Relaxed structures: Zn0.6875Cd0.3125Se/Zn0.5625Cd0.1875Mg0.25S0.625Se0.375 on Zn0.75Cd0.25Se(001)

Each layer is strained to the substrate's lattice, and an alloy is one quasirandom cell.

Bulk Zn0.5625Cd0.1875Mg0.25S0.625Se0.375, strained in its (001) plane (3 Cd, 4 Mg, 10 S, 6 Se and 9 Zn atoms), relaxed in r2SCAN+rVV10:
32
Lattice="8.1515 0 0 0 8.1515 0 0 0 10.8869" pbc="T T T"
Zn 4.043 0.088 0.728
Zn 0.046 0.049 0.77
Zn 4.161 3.975 0.782
Cd 8.073 4.036 0.814
S 2.054 0.088 2.022
Se 6.106 0 2.073
Se 2.154 4.02 2.201
S 5.993 4.06 2.248
Zn 2.061 1.932 3.455
Zn 6.084 2.031 3.451
Zn 6.078 6.104 3.456
Mg 2.061 6.254 3.476
S 8.143 1.93 4.631
S 4.08 1.959 4.702
S 8.064 6.214 4.721
S 4.152 6.181 4.787
Zn 4.159 0.029 6.01
Zn 8.054 0.039 6.013
Mg 4.099 4.043 6.024
Cd 8.139 4.032 6.065
Se 2.045 0.022 7.299
S 6.091 0.138 7.338
S 2.12 4.054 7.443
S 6.04 3.942 7.488
Cd 6.071 6.164 8.743
Zn 6.022 1.994 8.801
Mg 2.142 2.066 8.845
Mg 2.073 6.085 8.758
Se 8.084 1.945 10.131
S 4.16 2.04 10.273
Se 0.048 6.211 10.257
Se 4.029 6.096 10.383

A superlattice of the two layers (10 Cd, 5 Mg, 16 S, 32 Se and 33 Zn atoms), relaxed in r2SCAN:
96
Lattice="8.1515 0 0 0 8.1515 0 0 0 33.8379" pbc="T T T"
Zn 4.075 4.064 0.733
Zn 8.135 4.072 0.721
Zn 8.112 8.142 0.666
Cd 4.107 8.145 0.778
Se 2.022 4.08 2.134
Se 6.114 4.076 2.165
Se 1.892 8.142 2.175
Se 6.256 8.141 2.249
Zn 1.991 2.037 3.533
Zn 6.155 2.05 3.575
Zn 1.989 6.11 3.553
Zn 6.155 6.094 3.613
Se 4.059 1.941 4.87
Se 4.047 6.216 4.912
Se 0.013 2.052 5.004
Se 0.026 6.101 5.048
Zn 0.025 0.024 6.425
Zn 4.044 0.025 6.409
Zn 0.027 4.054 6.424
Cd 4.033 4.061 6.428
Se 6.109 0.008 7.769
Se 2.035 0.114 7.886
Se 6.226 4.079 7.859
Se 1.909 3.974 7.978
Zn 1.984 2.034 9.475
Cd 6.166 2.022 9.481
Cd 1.989 6.141 9.462
Cd 6.185 6.143 9.469
Se 3.968 2.156 10.927
Se 4.086 5.996 11.035
Se 0.107 2.012 11.099
Se 0.012 6.138 11.209
Cd 4.057 0.031 12.461
Zn 4.06 4.049 12.511
Zn 0.021 4.051 12.524
Zn 0.037 0.026 12.581
Se 6.111 4.056 13.92
Se 6.187 0.019 13.994
Se 2.05 4.069 13.953
Se 1.984 0.007 14.062
Zn 6.112 6.109 15.341
Zn 6.115 2.046 15.369
Zn 2.062 2.069 15.399
Zn 2.062 6.084 15.389
Se 0.003 1.981 16.738
Se 0.001 6.183 16.727
Se 4.1 2.066 16.801
Se 4.097 6.088 16.795
Zn 0.055 0.008 18.186
Zn 4.034 0.005 18.165
Zn 4.15 4.075 18.261
Cd 8.095 4.083 18.295
S 2.049 0.039 19.485
Se 6.111 8.132 19.525
Se 2.158 4.049 19.703
S 5.998 4.081 19.726
Zn 2.065 1.915 20.912
Zn 6.083 2.025 20.916
Zn 6.084 6.111 20.968
Mg 2.053 6.254 21.006
S 8.146 1.93 22.122
S 4.08 1.958 22.19
S 4.152 6.172 22.307
S 8.064 6.213 22.255
Zn 4.157 0.031 23.523
Zn 8.056 0.051 23.539
Mg 4.093 4.028 23.556
Cd 8.141 4.019 23.605
Se 2.051 0.023 24.836
S 6.086 0.138 24.867
S 6.034 3.939 25.04
S 2.124 4.056 25.005
Mg 2.086 6.097 26.328
Cd 6.068 6.174 26.307
Zn 6.018 1.982 26.36
Mg 2.148 2.055 26.403
Se 8.085 1.907 27.696
Se 0.051 6.247 27.829
S 4.159 2.015 27.852
Se 4.034 6.118 27.974
Zn 4.168 3.968 29.234
Cd 8.064 4.034 29.213
Zn 0.042 0.056 29.298
Zn 4.044 0.094 29.267
S 2.046 0.097 30.591
Se 2.133 3.996 30.608
Se 6.108 0.011 30.653
S 6.013 4.049 30.689
Mg 2.036 6.171 31.943
Zn 2.028 2 31.995
Zn 6.102 2.093 32.006
Zn 6.088 6.04 31.974
S 4.068 2.126 33.235
S 4.117 6.005 33.244
S 8.14 2.043 33.265
S 8.083 6.096 33.262
